Relaxed crystal structures

Na2PdS2 (Cmc21), relaxed in HSE06+D3:
{"group": "Cmc2_1", "cell": {"a": 3.499, "b": 10.059, "c": 10.544}, "sites": [["Na", "4a", 0, 0.0664, 0], ["Na", "4a", 0, 0.3272, 0.2098], ["Pd", "4a", 0, 0.3647, 0.8741], ["S", "4a", 0, 0.0444, 0.2557], ["S", "4a", 0, 0.2239, 0.4952]]}

Na2PdSe2 (Cmc21), relaxed in HSE06+D3:
{"group": "Cmc2_1", "cell": {"a": 3.651, "b": 10.385, "c": 10.956}, "sites": [["Na", "4a", 0, 0.0617, 0], ["Na", "4a", 0, 0.3265, 0.2209], ["Pd", "4a", 0, 0.3624, 0.8799], ["Se", "4a", 0, 0.0467, 0.2576], ["Se", "4a", 0, 0.2264, 0.5042]]}

InGaS3 (Cmc21), relaxed in HSE06+D3:
{"group": "Cmc2_1", "cell": {"a": 3.744, "b": 18.81, "c": 6.105}, "sites": [["In", "4a", 0, 0.1659, 0], ["Ga", "4a", 0, 0.3874, 0.0551], ["S", "4a", 0, 0.0623, 0.7072], ["S", "4a", 0, 0.2797, 0.2407], ["S", "4a", 0, 0.3988, 0.6927]]}

Na2NiO2 (Cmc21), relaxed in HSE06+D3:
{"group": "Cmc2_1", "cell": {"a": 2.776, "b": 9.853, "c": 8.092}, "sites": [["Na", "4a", 0, 0.1028, 0], ["Na", "4a", 0, 0.3482, 0.1791], ["Ni", "4a", 0, 0.3782, 0.8465], ["O", "4a", 0, 0.0198, 0.2569], ["O", "4a", 0, 0.2217, 0.443]]}

Na2PdO2 (Cmc21), relaxed in HSE06+D3:
{"group": "Cmc2_1", "cell": {"a": 2.978, "b": 10.047, "c": 8.151}, "sites": [["Na", "4a", 0, 0.1022, 0], ["Na", "4a", 0, 0.3471, 0.1825], ["Pd", "4a", 0, 0.3784, 0.8455], ["O", "4a", 0, 0.0106, 0.2517], ["O", "4a", 0, 0.2303, 0.4475]]}

Na2PtS2 (Cmc21), relaxed in HSE06+D3:
{"group": "Cmc2_1", "cell": {"a": 3.518, "b": 10.07, "c": 10.513}, "sites": [["Na", "4a", 0, 0.0665, 0], ["Na", "4a", 0, 0.3304, 0.2146], ["Pt", "4a", 0, 0.363, 0.8775], ["S", "4a", 0, 0.0498, 0.2575], ["S", "4a", 0, 0.2234, 0.4987]]}

Na2PtSe2 (Cmc21), relaxed in HSE06+D3:
{"group": "Cmc2_1", "cell": {"a": 3.662, "b": 10.389, "c": 10.918}, "sites": [["Na", "4a", 0, 0.0604, 0], ["Na", "4a", 0, 0.3311, 0.2276], ["Pt", "4a", 0, 0.3595, 0.8841], ["Se", "4a", 0, 0.0533, 0.2594], ["Se", "4a", 0, 0.2272, 0.5093]]}

ScGeSe3 (Cmc21), relaxed in HSE06+D3:
{"group": "Cmc2_1", "cell": {"a": 3.71, "b": 18.376, "c": 6.634}, "sites": [["Sc", "4a", 0, 0.1654, 0], ["Ge", "4a", 0, 0.3551, -0.0046], ["Se", "4a", 0, 0.078, 0.3287], ["Se", "4a", 0, 0.2511, 0.6756], ["Se", "4a", 0, 0.4149, 0.3268]]}

AlSbSe3 (Cmc21), relaxed in HSE06+D3:
{"group": "Cmc2_1", "cell": {"a": 3.925, "b": 21.313, "c": 6.236}, "sites": [["Al", "4a", 0, 0.1094, 0], ["Sb", "4a", 0, 0.3427, 0.0624], ["Se", "4a", 0, 0.0834, 0.363], ["Se", "4a", 0, 0.21, 0.8437], ["Se", "4a", 0, 0.4396, 0.3344]]}

LiHgI3 (Cmc21), relaxed in HSE06+D3:
{"group": "Cmc2_1", "cell": {"a": 4.303, "b": 21.376, "c": 7.105}, "sites": [["Li", "4a", 0, 0.1699, 0], ["Hg", "4a", 0, 0.3782, 0.0596], ["I", "4a", 0, 0.0571, 0.7399], ["I", "4a", 0, 0.2682, 0.2717], ["I", "4a", 0, 0.3961, 0.6842]]}

AgPbI3 (Cmc21), relaxed in HSE06+D3:
{"group": "Cmc2_1", "cell": {"a": 4.587, "b": 22.38, "c": 7.348}, "sites": [["Ag", "4a", 0, 0.1142, 0], ["Pb", "4a", 0, 0.3438, 0.09], ["I", "4a", 0, 0.0924, 0.375], ["I", "4a", 0, 0.2279, 0.8217], ["I", "4a", 0, 0.4466, 0.3682]]}

Na2NiS2 (Cmc21), relaxed in HSE06+D3:
{"group": "Cmc2_1", "cell": {"a": 3.308, "b": 10.088, "c": 10.479}, "sites": [["Na", "4a", 0, 0.0684, 0], ["Na", "4a", 0, 0.3261, 0.2059], ["Ni", "4a", 0, 0.3676, 0.8695], ["S", "4a", 0, 0.0463, 0.2577], ["S", "4a", 0, 0.2167, 0.4835]]}
